Relaxed structures from a DFT study of these cases:
- trimethylindium adsorbed on amorphous HfO2 with 6.7 OH per nm²
- the reaction InMe3 → InMe2* + Me* (InMe3 = trimethylindium) on amorphous HfO2 with 6.7 OH per nm²
- the reaction O-H* + InMe3 → O-InMe2* + CH4 (InMe3 = trimethylindium) on amorphous HfO2 with 6.7 OH per nm²

They can include metastable forms and reference structures, such as a clean host or a free molecule. Learned potentials proposed many of the starting structures, and made any amorphous part.

A slab (C3H23Hf28InO63), relaxed in r2SCAN+rVV10 with the first 49 atoms held:
118
Lattice="11.0452 0 0 -0.3012 10.8186 0 0 0 32.5" pbc="T T F"
H 3.936 6.808 6
O 4.146 7.474 6.655
H 0.503 1.544 7.021
H 2.618 3.776 7.006
O 1.034 0.885 7.479
O 1.971 3.436 7.627
H 6.892 8.544 7.691
O 1.544 9.102 7.87
O 9.528 8.735 8.066
Hf 3.057 7.979 8.209
H 4.377 10.627 8.22
O 2.018 6.307 8.3
O 4.565 9.685 8.312
O 6.901 8.256 8.61
Hf -0.088 9.996 8.558
O 10.165 4.413 8.75
Hf 2.333 1.742 8.914
O 4.261 1.958 8.916
Hf 1.026 4.792 8.981
H 6.879 6.044 8.958
O 9.872 0.572 9.287
O 6.962 5.309 9.578
O 7.57 2.533 9.751
Hf 8.725 8.243 9.782
O 1.72 0.124 9.932
Hf 5.617 9.168 10.042
O 1.548 3.061 10.13
Hf 8.717 4.309 10.109
O 3.958 7.954 10.117
Hf 5.618 2.347 10.356
O 9.403 6.454 10.39
O 10.53 9.066 10.431
O 5.564 0.263 10.567
Hf 8.797 1.012 10.78
O 7.66 9.826 10.836
O 0.983 5.385 10.872
O 5.046 4.194 10.951
O 6.887 7.56 10.973
O 9.74 2.813 11.216
Hf 6.206 5.764 11.69
O 1.466 8.172 11.661
Hf 0.732 10.249 11.7
Hf -0.152 6.857 11.828
Hf 0.517 3.438 11.92
O 7.726 4.499 11.956
O 4.279 2.08 12.061
O 6.846 1.814 12.203
Hf 3.387 7.977 12.179
O 5.192 9.052 12.168
O 9.969 0.16 12.257
O 0.988 1.479 12.335
O 4.172 6.118 12.339
Hf 5.168 0.306 12.633
O 10.296 5.045 12.597
O 2.795 10.191 12.553
Hf 7.375 8.697 12.742
Hf 4.038 3.983 12.795
O 9.401 8.099 12.782
O 2.085 3.927 13.151
O 6.736 6.889 13.468
O 6.702 10.464 13.482
Hf 7.486 3.134 13.606
O 5.794 4.278 13.607
O 0.459 9.885 13.74
O 0.382 6.891 13.925
Hf 10.786 1.058 13.982
O -0.068 3.149 14.203
O 2.987 8.127 14.243
O 8.864 1.727 14.258
O 4.465 0.117 14.529
Hf 10.22 5.148 14.58
Hf 10.121 8.596 14.73
Hf 2.274 10.118 14.747
O 8.281 4.692 14.817
O 7.939 8.765 14.83
H 5.78 4.885 14.937
O 1.571 1.226 15.041
O 3.218 5.229 15.038
Hf 7.907 0.141 15.142
O 6.563 1.877 15.056
O 3.895 2.843 15.122
Hf 1.868 3.32 15.133
Hf 1.934 6.773 15.348
Hf 7.42 6.687 15.378
O 9.623 10.517 15.382
O 9.457 6.837 15.59
O 0.75 5.03 15.802
O 5.865 5.336 15.854
Hf 4.915 1.386 16.05
O 0.993 8.63 15.951
O 3.091 10.79 16.69
O 6.229 10.756 16.702
Hf 4.182 4.756 16.853
O 6.689 7.658 16.966
H 6.124 9.846 17.033
O 2.409 3.546 17.198
O 2.894 6.485 17.175
H 0.668 0.78 17.287
H 2.768 0.131 17.409
O 5.067 2.875 17.529
H 6.206 7.133 17.617
H 1.71 4.022 17.66
H 2.859 7.053 17.956
H 10.57 6.491 18.118
In 0.68 8.991 18.24
C 0.476 0.306 18.25
H 9.268 7.678 18.275
H 5.539 2.988 18.357
H 10.455 0.411 18.464
H 3.529 8.811 18.544
O 4.93 5.405 18.571
C 10.271 7.417 18.614
H 1.029 0.842 19.027
H 4.679 6.093 19.188
C 2.666 8.673 19.202
H 10.235 7.234 19.691
H 2.753 7.719 19.735
H 2.739 9.448 19.97

A slab (C3H23Hf28InO63), relaxed in r2SCAN+rVV10 with the first 49 atoms held:
118
Lattice="11.0452 0 0 -0.3012 10.8186 0 0 0 32.5" pbc="T T F"
H 3.936 6.808 6
O 4.146 7.474 6.655
H 0.503 1.544 7.021
H 2.618 3.776 7.006
O 1.034 0.885 7.479
O 1.971 3.436 7.627
H 6.892 8.544 7.691
O 1.544 9.102 7.87
O 9.528 8.735 8.066
Hf 3.057 7.979 8.209
H 4.377 10.627 8.22
O 2.018 6.307 8.3
O 4.565 9.685 8.312
O 6.901 8.256 8.61
Hf -0.088 9.996 8.558
O 10.165 4.413 8.75
Hf 2.333 1.742 8.914
O 4.261 1.958 8.916
Hf 1.026 4.792 8.981
H 6.879 6.044 8.958
O 9.872 0.572 9.287
O 6.962 5.309 9.578
O 7.57 2.533 9.751
Hf 8.725 8.243 9.782
O 1.72 0.124 9.932
Hf 5.617 9.168 10.042
O 1.548 3.061 10.13
Hf 8.717 4.309 10.109
O 3.958 7.954 10.117
Hf 5.618 2.347 10.356
O 9.403 6.454 10.39
O 10.53 9.066 10.431
O 5.564 0.263 10.567
Hf 8.797 1.012 10.78
O 7.66 9.826 10.836
O 0.983 5.385 10.872
O 5.046 4.194 10.951
O 6.887 7.56 10.973
O 9.74 2.813 11.216
Hf 6.206 5.764 11.69
O 1.466 8.172 11.661
Hf 0.732 10.249 11.7
Hf -0.152 6.857 11.828
Hf 0.517 3.438 11.92
O 7.726 4.499 11.956
O 4.279 2.08 12.061
O 6.846 1.814 12.203
Hf 3.387 7.977 12.179
O 5.192 9.052 12.168
O 9.966 0.157 12.257
O 0.981 1.475 12.332
O 4.17 6.116 12.33
Hf 5.163 0.307 12.632
O 10.3 5.043 12.598
O 2.8 10.184 12.55
Hf 7.373 8.697 12.743
Hf 4.028 4.001 12.771
O 9.4 8.094 12.78
O 2.088 3.878 13.157
O 6.728 6.885 13.467
O 6.691 10.461 13.489
Hf 7.484 3.126 13.612
O 5.778 4.25 13.602
O 0.462 9.885 13.739
O 0.386 6.889 13.928
Hf 10.79 1.058 13.984
O -0.071 3.148 14.219
O 2.99 8.124 14.246
O 8.863 1.721 14.251
O 4.44 0.169 14.523
Hf 10.219 5.149 14.582
Hf 10.125 8.588 14.73
Hf 2.271 10.116 14.75
O 8.279 4.687 14.809
O 7.939 8.762 14.826
H 5.788 4.859 14.923
O 1.582 1.226 15.042
O 3.209 5.209 15.004
Hf 7.914 0.134 15.143
O 6.573 1.873 15.088
Hf 1.865 3.322 15.158
O 3.908 2.868 15.275
Hf 7.405 6.686 15.379
Hf 1.945 6.769 15.364
O 9.627 10.511 15.374
O 9.445 6.835 15.591
O 0.748 5.039 15.806
O 5.872 5.304 15.841
O 0.985 8.623 15.946
Hf 4.936 1.349 16.089
O 3.121 10.733 16.687
O 6.243 10.715 16.706
Hf 4.187 4.687 16.825
O 6.623 7.659 16.937
H 6.146 9.793 17.013
O 2.367 3.57 17.23
O 2.936 6.442 17.163
H 0.668 0.772 17.351
H 6.048 7.175 17.548
H 2.571 10.758 17.479
O 5.056 2.82 17.606
H 1.687 4.089 17.676
H 3.046 6.946 17.978
H 10.632 6.414 18.082
C 0.301 0.245 18.234
H 10.257 0.309 18.236
In 0.63 8.964 18.247
H 9.283 7.536 18.317
H 5.455 2.82 18.478
O 4.922 5.536 18.488
H 3.477 8.83 18.464
C 10.308 7.309 18.616
H 5.655 5.233 19.025
H 0.678 0.752 19.125
C 2.639 8.752 19.162
H 10.318 7.094 19.687
H 2.738 7.822 19.73
H 2.76 9.564 19.885

A slab (C3H23Hf28InO63), relaxed in r2SCAN+rVV10 with the first 49 atoms held:
118
Lattice="11.0452 0 0 -0.3012 10.8186 0 0 0 32.5" pbc="T T F"
H 3.936 6.808 6
O 4.146 7.474 6.655
H 0.503 1.544 7.021
H 2.618 3.776 7.006
O 1.034 0.885 7.479
O 1.971 3.436 7.627
H 6.892 8.544 7.691
O 1.544 9.102 7.87
O 9.528 8.735 8.066
Hf 3.057 7.979 8.209
H 4.377 10.627 8.22
O 2.018 6.307 8.3
O 4.565 9.685 8.312
O 6.901 8.256 8.61
Hf -0.088 9.996 8.558
O 10.165 4.413 8.75
Hf 2.333 1.742 8.914
O 4.261 1.958 8.916
Hf 1.026 4.792 8.981
H 6.879 6.044 8.958
O 9.872 0.572 9.287
O 6.962 5.309 9.578
O 7.57 2.533 9.751
Hf 8.725 8.243 9.782
O 1.72 0.124 9.932
Hf 5.617 9.168 10.042
O 1.548 3.061 10.13
Hf 8.717 4.309 10.109
O 3.958 7.954 10.117
Hf 5.618 2.347 10.356
O 9.403 6.454 10.39
O 10.53 9.066 10.431
O 5.564 0.263 10.567
Hf 8.797 1.012 10.78
O 7.66 9.826 10.836
O 0.983 5.385 10.872
O 5.046 4.194 10.951
O 6.887 7.56 10.973
O 9.74 2.813 11.216
Hf 6.206 5.764 11.69
O 1.466 8.172 11.661
Hf 0.732 10.249 11.7
Hf -0.152 6.857 11.828
Hf 0.517 3.438 11.92
O 7.726 4.499 11.956
O 4.279 2.08 12.061
O 6.846 1.814 12.203
Hf 3.387 7.977 12.179
O 5.192 9.052 12.168
O 9.955 0.162 12.263
O 0.977 1.478 12.337
O 4.174 6.114 12.331
O 2.794 10.185 12.548
Hf 5.155 0.3 12.637
O 10.3 5.037 12.592
Hf 7.389 8.695 12.747
Hf 4.023 3.999 12.776
O 9.408 8.086 12.801
O 2.083 3.87 13.155
O 6.741 6.886 13.475
O 6.695 10.453 13.495
Hf 7.485 3.129 13.606
O 5.779 4.251 13.603
O 0.45 9.903 13.73
O 0.367 6.875 13.926
Hf 10.788 1.067 13.988
O -0.075 3.163 14.233
O 3.011 8.118 14.23
O 8.862 1.733 14.264
O 4.436 0.154 14.53
Hf 10.232 5.144 14.576
O 8.285 4.727 14.781
Hf 10.166 8.608 14.761
O 7.964 8.752 14.841
Hf 2.252 10.1 14.761
H 5.786 4.883 14.886
O 3.193 5.195 14.993
Hf 7.913 0.133 15.146
O 1.567 1.228 15.064
O 6.567 1.869 15.083
O 3.896 2.853 15.246
Hf 1.864 3.335 15.164
Hf 7.402 6.701 15.389
Hf 1.94 6.807 15.361
O 9.633 10.528 15.384
O 9.486 6.836 15.723
O 0.753 5.055 15.82
O 5.863 5.337 15.808
O 0.991 8.621 15.861
Hf 4.93 1.35 16.083
O 3.111 10.711 16.706
O 6.231 10.704 16.692
Hf 4.196 4.697 16.789
O 6.507 7.736 16.855
H 6.119 9.767 16.952
O 3.052 6.549 17.089
O 2.42 3.553 17.23
O 5.184 2.879 17.548
H 8.517 4.148 17.535
H 5.972 7.247 17.495
H 2.517 10.756 17.461
H 1.777 4.028 17.777
H 7.141 5.218 17.871
H 3.23 6.967 17.936
H 6.007 3.03 18.025
H 8.437 9.04 17.986
H 10.209 9.267 17.965
C 8.162 4.975 18.156
In 9.659 6.594 18.183
C 9.382 8.727 18.429
O 4.817 5.545 18.51
H 1.316 5.89 18.535
H 0.22 4.5 18.813
C 0.375 5.57 18.975
H 8.151 4.633 19.197
H 5.372 5.106 19.157
H 9.368 8.981 19.49
H 0.43 5.738 20.054

A slab (C3H23Hf28InO63), relaxed in r2SCAN+rVV10 with the first 49 atoms held:
118
Lattice="11.0452 0 0 -0.3012 10.8186 0 0 0 32.5" pbc="T T F"
H 3.936 6.808 6
O 4.146 7.474 6.655
H 0.503 1.544 7.021
H 2.618 3.776 7.006
O 1.034 0.885 7.479
O 1.971 3.436 7.627
H 6.892 8.544 7.691
O 1.544 9.102 7.87
O 9.528 8.735 8.066
Hf 3.057 7.979 8.209
H 4.377 10.627 8.22
O 2.018 6.307 8.3
O 4.565 9.685 8.312
O 6.901 8.256 8.61
Hf -0.088 9.996 8.558
O 10.165 4.413 8.75
Hf 2.333 1.742 8.914
O 4.261 1.958 8.916
Hf 1.026 4.792 8.981
H 6.879 6.044 8.958
O 9.872 0.572 9.287
O 6.962 5.309 9.578
O 7.57 2.533 9.751
Hf 8.725 8.243 9.782
O 1.72 0.124 9.932
Hf 5.617 9.168 10.042
O 1.548 3.061 10.13
Hf 8.717 4.309 10.109
O 3.958 7.954 10.117
Hf 5.618 2.347 10.356
O 9.403 6.454 10.39
O 10.53 9.066 10.431
O 5.564 0.263 10.567
Hf 8.797 1.012 10.78
O 7.66 9.826 10.836
O 0.983 5.385 10.872
O 5.046 4.194 10.951
O 6.887 7.56 10.973
O 9.74 2.813 11.216
Hf 6.206 5.764 11.69
O 1.466 8.172 11.661
Hf 0.732 10.249 11.7
Hf -0.152 6.857 11.828
Hf 0.517 3.438 11.92
O 7.726 4.499 11.956
O 4.279 2.08 12.061
O 6.846 1.814 12.203
Hf 3.387 7.977 12.179
O 5.192 9.052 12.168
O 9.957 0.17 12.259
O 0.982 1.478 12.336
O 4.171 6.114 12.326
Hf 5.159 0.301 12.641
O 10.294 5.038 12.589
O 2.796 10.182 12.553
Hf 4.021 4.003 12.762
O 9.403 8.097 12.814
Hf 7.383 8.687 12.755
O 2.084 3.878 13.159
O 6.745 6.873 13.463
O 6.699 10.451 13.498
Hf 7.476 3.123 13.602
O 5.775 4.256 13.587
O 0.448 9.905 13.728
O 0.399 6.864 13.912
Hf 10.786 1.064 13.984
O -0.074 3.154 14.221
O 3.024 8.113 14.241
O 8.854 1.73 14.277
O 4.441 0.14 14.538
Hf 10.241 5.148 14.574
O 8.284 4.709 14.803
Hf 10.164 8.6 14.774
Hf 2.25 10.09 14.76
H 5.75 4.921 14.858
O 7.908 8.736 14.889
O 6.531 1.865 15.036
O 3.197 5.211 15.004
O 1.57 1.228 15.065
Hf 7.904 0.138 15.155
Hf 1.861 3.331 15.159
O 3.9 2.879 15.269
Hf 7.463 6.651 15.368
Hf 1.932 6.805 15.37
O 9.613 10.52 15.367
O 9.489 6.826 15.615
O 0.752 5.042 15.818
O 5.843 5.359 15.781
O 0.998 8.626 15.85
Hf 4.914 1.356 16.079
O 3.122 10.7 16.707
O 6.584 0.048 16.778
Hf 4.192 4.697 16.789
O 2.376 3.585 17.237
O 2.955 6.47 17.164
O 6.839 7.333 17.183
H 6.2 10.123 17.392
H 2.543 10.729 17.475
O 5.077 2.855 17.578
H 6.11 6.798 17.568
H 1.7 4.128 17.66
H 9.459 9.885 17.835
H 3.151 6.935 17.981
H 10.163 8.265 17.972
H 5.588 2.872 18.389
O 4.979 5.599 18.421
C 9.566 9.019 18.49
H 5.098 9.236 18.899
H 5.653 5.297 19.035
In 7.671 8.164 19.136
H 7.873 5.436 19.447
H 10.139 9.343 19.363
C 5.929 9.443 19.583
H 6.141 10.514 19.564
C 7.715 6.236 20.178
H 5.574 9.194 20.585
H 6.785 6.05 20.721
H 8.533 6.178 20.898

A slab (C3H23Hf28InO63), relaxed in r2SCAN+rVV10 with the first 49 atoms held:
118
Lattice="11.0452 0 0 -0.3012 10.8186 0 0 0 32.5" pbc="T T F"
H 3.936 6.808 6
O 4.146 7.474 6.655
H 0.503 1.544 7.021
H 2.618 3.776 7.006
O 1.034 0.885 7.479
O 1.971 3.436 7.627
H 6.892 8.544 7.691
O 1.544 9.102 7.87
O 9.528 8.735 8.066
Hf 3.057 7.979 8.209
H 4.377 10.627 8.22
O 2.018 6.307 8.3
O 4.565 9.685 8.312
O 6.901 8.256 8.61
Hf -0.088 9.996 8.558
O 10.165 4.413 8.75
Hf 2.333 1.742 8.914
O 4.261 1.958 8.916
Hf 1.026 4.792 8.981
H 6.879 6.044 8.958
O 9.872 0.572 9.287
O 6.962 5.309 9.578
O 7.57 2.533 9.751
Hf 8.725 8.243 9.782
O 1.72 0.124 9.932
Hf 5.617 9.168 10.042
O 1.548 3.061 10.13
Hf 8.717 4.309 10.109
O 3.958 7.954 10.117
Hf 5.618 2.347 10.356
O 9.403 6.454 10.39
O 10.53 9.066 10.431
O 5.564 0.263 10.567
Hf 8.797 1.012 10.78
O 7.66 9.826 10.836
O 0.983 5.385 10.872
O 5.046 4.194 10.951
O 6.887 7.56 10.973
O 9.74 2.813 11.216
Hf 6.206 5.764 11.69
O 1.466 8.172 11.661
Hf 0.732 10.249 11.7
Hf -0.152 6.857 11.828
Hf 0.517 3.438 11.92
O 7.726 4.499 11.956
O 4.279 2.08 12.061
O 6.846 1.814 12.203
Hf 3.387 7.977 12.179
O 5.192 9.052 12.168
O 9.965 0.177 12.246
O 0.998 1.491 12.348
O 4.189 6.123 12.354
O 2.786 10.167 12.526
Hf 5.179 0.297 12.631
O 10.285 5.048 12.59
Hf 4.039 3.959 12.818
O 9.4 8.108 12.806
Hf 7.377 8.723 12.761
O 2.07 4.001 13.154
O 6.767 6.897 13.471
Hf 7.484 3.129 13.607
O 5.809 4.301 13.617
O 6.683 10.461 13.556
O 0.447 9.908 13.715
O 0.398 6.867 13.917
Hf 10.758 1.065 13.976
O -0.082 3.159 14.185
O 8.834 1.719 14.301
O 3.009 8.134 14.257
O 4.375 0.188 14.477
Hf 10.246 5.145 14.573
Hf 10.157 8.604 14.747
Hf 2.232 10.096 14.731
O 8.295 4.707 14.813
O 3.858 2.859 14.896
H 5.798 4.922 14.915
O 7.926 8.747 14.9
O 1.521 1.249 15.085
O 6.551 1.922 15.138
Hf 1.858 3.321 15.099
O 3.244 5.306 15.091
Hf 7.897 0.141 15.268
O 9.631 10.503 15.32
Hf 7.472 6.68 15.351
Hf 1.9 6.832 15.378
O 9.491 6.827 15.613
O 0.769 5.016 15.817
O 5.891 5.382 15.842
O 0.978 8.647 15.855
Hf 4.816 1.445 15.974
O 5.875 10.645 16.511
H 5.491 9.775 16.67
O 3.052 10.767 16.677
Hf 4.19 4.885 16.845
H 8.444 1.427 17.05
O 6.821 7.613 17.082
O 2.555 3.492 17.157
O 2.866 6.553 17.234
H 2.71 0.045 17.385
O 5.152 3.021 17.441
H 6.1 3.142 17.571
C 8.698 0.596 17.74
H 1.849 3.866 17.697
H 6.201 7.115 17.653
H 9.785 0.634 17.839
H 10.549 8.698 17.908
H 2.98 7.053 18.045
H 9.736 7.207 18.406
In 7.866 9.225 18.351
O 4.989 5.821 18.464
C 9.804 8.28 18.586
H 8.247 0.962 18.672
H 5.563 5.345 19.069
H 5.398 9.98 19.24
H 10.148 8.442 19.611
C 6.189 9.395 19.713
H 5.792 8.411 19.966
H 6.48 9.898 20.637

A slab (C3H23Hf28InO63), relaxed in r2SCAN+rVV10 with the first 49 atoms held:
118
Lattice="11.0452 0 0 -0.3012 10.8186 0 0 0 32.5" pbc="T T F"
H 3.936 6.808 6
O 4.146 7.474 6.655
H 0.503 1.544 7.021
H 2.618 3.776 7.006
O 1.034 0.885 7.479
O 1.971 3.436 7.627
H 6.892 8.544 7.691
O 1.544 9.102 7.87
O 9.528 8.735 8.066
Hf 3.057 7.979 8.209
H 4.377 10.627 8.22
O 2.018 6.307 8.3
O 4.565 9.685 8.312
O 6.901 8.256 8.61
Hf -0.088 9.996 8.558
O 10.165 4.413 8.75
Hf 2.333 1.742 8.914
O 4.261 1.958 8.916
Hf 1.026 4.792 8.981
H 6.879 6.044 8.958
O 9.872 0.572 9.287
O 6.962 5.309 9.578
O 7.57 2.533 9.751
Hf 8.725 8.243 9.782
O 1.72 0.124 9.932
Hf 5.617 9.168 10.042
O 1.548 3.061 10.13
Hf 8.717 4.309 10.109
O 3.958 7.954 10.117
Hf 5.618 2.347 10.356
O 9.403 6.454 10.39
O 10.53 9.066 10.431
O 5.564 0.263 10.567
Hf 8.797 1.012 10.78
O 7.66 9.826 10.836
O 0.983 5.385 10.872
O 5.046 4.194 10.951
O 6.887 7.56 10.973
O 9.74 2.813 11.216
Hf 6.206 5.764 11.69
O 1.466 8.172 11.661
Hf 0.732 10.249 11.7
Hf -0.152 6.857 11.828
Hf 0.517 3.438 11.92
O 7.726 4.499 11.956
O 4.279 2.08 12.061
O 6.846 1.814 12.203
Hf 3.387 7.977 12.179
O 5.192 9.052 12.168
O 9.964 0.157 12.258
O 0.98 1.475 12.331
O 4.171 6.116 12.331
O 2.798 10.187 12.55
Hf 5.164 0.306 12.631
O 10.301 5.044 12.598
Hf 7.375 8.698 12.743
Hf 4.029 3.999 12.775
O 9.401 8.094 12.782
O 2.087 3.881 13.157
O 6.73 6.886 13.467
O 6.694 10.462 13.486
Hf 7.485 3.126 13.611
O 5.781 4.253 13.601
O 0.459 9.885 13.74
O 0.385 6.891 13.931
Hf 10.788 1.057 13.981
O -0.072 3.148 14.216
O 2.99 8.124 14.244
O 8.862 1.721 14.253
O 4.449 0.149 14.526
Hf 10.219 5.149 14.582
Hf 10.125 8.588 14.734
O 8.28 4.687 14.808
O 7.941 8.764 14.826
Hf 2.27 10.116 14.75
H 5.792 4.857 14.921
O 1.579 1.227 15.038
O 3.211 5.212 15.002
Hf 7.91 0.134 15.143
O 6.568 1.872 15.081
Hf 1.863 3.319 15.154
O 3.907 2.865 15.254
Hf 7.404 6.687 15.378
Hf 1.946 6.77 15.362
O 9.625 10.513 15.379
O 9.444 6.834 15.592
O 0.748 5.037 15.807
O 5.876 5.302 15.84
O 0.993 8.629 15.95
Hf 4.93 1.349 16.082
O 6.235 10.716 16.703
O 3.096 10.758 16.69
Hf 4.188 4.691 16.821
O 6.608 7.668 16.924
H 6.138 9.793 17.008
O 2.373 3.567 17.224
O 2.936 6.441 17.16
H 0.189 0.706 17.285
H 2.772 0.078 17.415
H 6.035 7.184 17.539
O 5.053 2.822 17.597
H 1.691 4.084 17.669
H 3.041 6.949 17.975
H 10.413 6.617 18.154
H 9.183 7.887 18.221
C 0.55 0.374 18.258
In 0.688 9.035 18.252
H 5.437 2.818 18.475
O 4.924 5.539 18.485
H 3.496 8.811 18.525
H 1.385 1.014 18.559
C 10.156 7.577 18.605
H 10.798 0.53 18.99
H 5.667 5.239 19.011
C 2.649 8.673 19.203
H 10.068 7.436 19.686
H 2.742 7.705 19.706
H 2.752 9.433 19.983

A slab (C3H23Hf28InO63), relaxed in r2SCAN+rVV10 with the first 49 atoms held:
118
Lattice="11.0452 0 0 -0.3012 10.8186 0 0 0 32.5" pbc="T T F"
H 3.936 6.808 6
O 4.146 7.474 6.655
H 0.503 1.544 7.021
H 2.618 3.776 7.006
O 1.034 0.885 7.479
O 1.971 3.436 7.627
H 6.892 8.544 7.691
O 1.544 9.102 7.87
O 9.528 8.735 8.066
Hf 3.057 7.979 8.209
H 4.377 10.627 8.22
O 2.018 6.307 8.3
O 4.565 9.685 8.312
O 6.901 8.256 8.61
Hf -0.088 9.996 8.558
O 10.165 4.413 8.75
Hf 2.333 1.742 8.914
O 4.261 1.958 8.916
Hf 1.026 4.792 8.981
H 6.879 6.044 8.958
O 9.872 0.572 9.287
O 6.962 5.309 9.578
O 7.57 2.533 9.751
Hf 8.725 8.243 9.782
O 1.72 0.124 9.932
Hf 5.617 9.168 10.042
O 1.548 3.061 10.13
Hf 8.717 4.309 10.109
O 3.958 7.954 10.117
Hf 5.618 2.347 10.356
O 9.403 6.454 10.39
O 10.53 9.066 10.431
O 5.564 0.263 10.567
Hf 8.797 1.012 10.78
O 7.66 9.826 10.836
O 0.983 5.385 10.872
O 5.046 4.194 10.951
O 6.887 7.56 10.973
O 9.74 2.813 11.216
Hf 6.206 5.764 11.69
O 1.466 8.172 11.661
Hf 0.732 10.249 11.7
Hf -0.152 6.857 11.828
Hf 0.517 3.438 11.92
O 7.726 4.499 11.956
O 4.279 2.08 12.061
O 6.846 1.814 12.203
Hf 3.387 7.977 12.179
O 5.192 9.052 12.168
O 9.976 0.169 12.24
O 0.997 1.49 12.342
O 4.177 6.119 12.337
O 10.291 5.044 12.595
O 2.778 10.167 12.552
Hf 5.214 0.3 12.65
Hf 4.031 3.975 12.784
O 9.401 8.101 12.818
Hf 7.373 8.731 12.782
O 2.075 3.952 13.154
O 6.754 6.894 13.479
Hf 7.48 3.127 13.59
O 5.794 4.297 13.584
O 6.677 10.45 13.576
O 0.439 9.896 13.719
O 0.399 6.862 13.924
Hf 10.779 1.062 13.968
O 8.859 1.739 14.232
O -0.073 3.159 14.203
O 3.02 8.113 14.261
O 4.413 0.102 14.514
Hf 10.248 5.143 14.581
Hf 2.225 10.085 14.739
O 8.292 4.71 14.798
Hf 10.148 8.59 14.757
H 5.791 4.891 14.858
O 7.942 8.721 14.929
O 6.481 1.89 15
O 3.875 2.866 15.03
O 3.215 5.25 15.047
O 1.548 1.241 15.06
Hf 1.846 3.327 15.116
Hf 7.986 0.231 15.303
Hf 7.473 6.652 15.353
Hf 1.913 6.821 15.383
O 9.664 10.516 15.361
O 9.496 6.812 15.64
O 0.766 5.021 15.833
O 5.884 5.322 15.799
O 0.984 8.627 15.866
Hf 4.844 1.42 15.969
H 5.43 9.701 16.003
O 5.943 10.367 16.487
O 3.048 10.776 16.683
Hf 4.201 4.762 16.781
H 8.191 2.492 16.999
O 6.709 7.391 17.139
O 2.499 3.483 17.184
O 2.963 6.503 17.193
C 8.221 1.432 17.298
H 2.701 0.095 17.38
O 5.168 2.912 17.48
H 6.106 6.77 17.615
H 6.103 2.994 17.71
H 1.814 3.919 17.703
H 9.353 9.698 17.702
H 9.193 1.279 17.78
H 3.119 6.98 18.013
H 7.472 1.313 18.099
In 6.724 9.233 18.308
O 5.013 5.642 18.443
H 4.06 9.245 18.558
C 8.841 9.375 18.606
H 9.189 8.378 18.881
H 5.56 5.105 19.023
C 4.834 9.137 19.32
H 9.078 10.078 19.404
H 4.737 8.168 19.812
H 4.714 9.929 20.058

A slab (C2H19Hf28InO63), relaxed in r2SCAN+rVV10 with the first 49 atoms held:
113
Lattice="11.0452 0 0 -0.3012 10.8186 0 0 0 32.5" pbc="T T F"
H 3.936 6.808 6
O 4.146 7.474 6.655
H 0.503 1.544 7.021
H 2.618 3.776 7.006
O 1.034 0.885 7.479
O 1.971 3.436 7.627
H 6.892 8.544 7.691
O 1.544 9.102 7.87
O 9.528 8.735 8.066
Hf 3.057 7.979 8.209
H 4.377 10.627 8.22
O 2.018 6.307 8.3
O 4.565 9.685 8.312
O 6.901 8.256 8.61
Hf -0.088 9.996 8.558
O 10.165 4.413 8.75
Hf 2.333 1.742 8.914
O 4.261 1.958 8.916
Hf 1.026 4.792 8.981
H 6.879 6.044 8.958
O 9.872 0.572 9.287
O 6.962 5.309 9.578
O 7.57 2.533 9.751
Hf 8.725 8.243 9.782
O 1.72 0.124 9.932
Hf 5.617 9.168 10.042
O 1.548 3.061 10.13
Hf 8.717 4.309 10.109
O 3.958 7.954 10.117
Hf 5.618 2.347 10.356
O 9.403 6.454 10.39
O 10.53 9.066 10.431
O 5.564 0.263 10.567
Hf 8.797 1.012 10.78
O 7.66 9.826 10.836
O 0.983 5.385 10.872
O 5.046 4.194 10.951
O 6.887 7.56 10.973
O 9.74 2.813 11.216
Hf 6.206 5.764 11.69
O 1.466 8.172 11.661
Hf 0.732 10.249 11.7
Hf -0.152 6.857 11.828
Hf 0.517 3.438 11.92
O 7.726 4.499 11.956
O 4.279 2.08 12.061
O 6.846 1.814 12.203
Hf 3.387 7.977 12.179
O 5.192 9.052 12.168
O 9.979 0.161 12.255
O 4.176 6.127 12.348
O 1.003 1.482 12.355
Hf 5.167 0.308 12.631
O 10.286 5.045 12.594
O 2.788 10.202 12.559
Hf 7.373 8.694 12.744
Hf 4.044 3.961 12.833
O 9.401 8.104 12.79
O 2.068 3.994 13.142
O 6.743 6.892 13.474
O 6.707 10.466 13.483
Hf 7.49 3.152 13.594
O 5.811 4.298 13.62
O 0.462 9.878 13.754
O 0.372 6.892 13.921
Hf 10.777 1.051 13.988
O -0.07 3.14 14.179
O 3.009 8.143 14.236
O 8.857 1.725 14.27
O 4.491 0.073 14.535
Hf 10.229 5.151 14.574
Hf 10.124 8.591 14.737
Hf 2.288 10.104 14.746
O 3.846 2.744 14.849
O 8.288 4.697 14.836
O 7.941 8.764 14.837
O 6.557 1.905 15.045
H 5.753 4.908 15.003
O 3.3 5.216 15.016
Hf 7.895 0.145 15.147
O 1.53 1.215 15.093
Hf 1.876 3.284 15.086
Hf 1.995 6.714 15.281
Hf 7.432 6.696 15.391
O 9.614 10.515 15.4
O 9.476 6.838 15.613
O 0.776 4.995 15.767
O 5.843 5.392 15.894
Hf 4.879 1.462 15.974
O 1.018 8.606 15.976
O 3.401 0.01 16.672
O 6.512 0.02 16.713
Hf 4.116 4.996 16.937
O 6.776 7.643 17.019
H 6.075 9.946 17.07
O 2.483 3.578 17.151
O 2.744 6.592 17.157
H 2.799 0.156 17.406
O 5.033 3.036 17.417
H 1.733 4.039 17.549
H 6.27 7.119 17.658
H 5.839 3.152 17.929
H 10.65 5.959 18.022
In 1.365 8.015 18.124
H 9.746 7.428 18.402
O 4.954 5.742 18.578
C 10.656 6.868 18.622
H 3.593 9.419 18.855
H 4.605 6.453 19.117
C 2.605 9.327 19.302
H 2.17 10.322 19.422
H 10.667 6.611 19.682
H 2.695 8.894 20.3
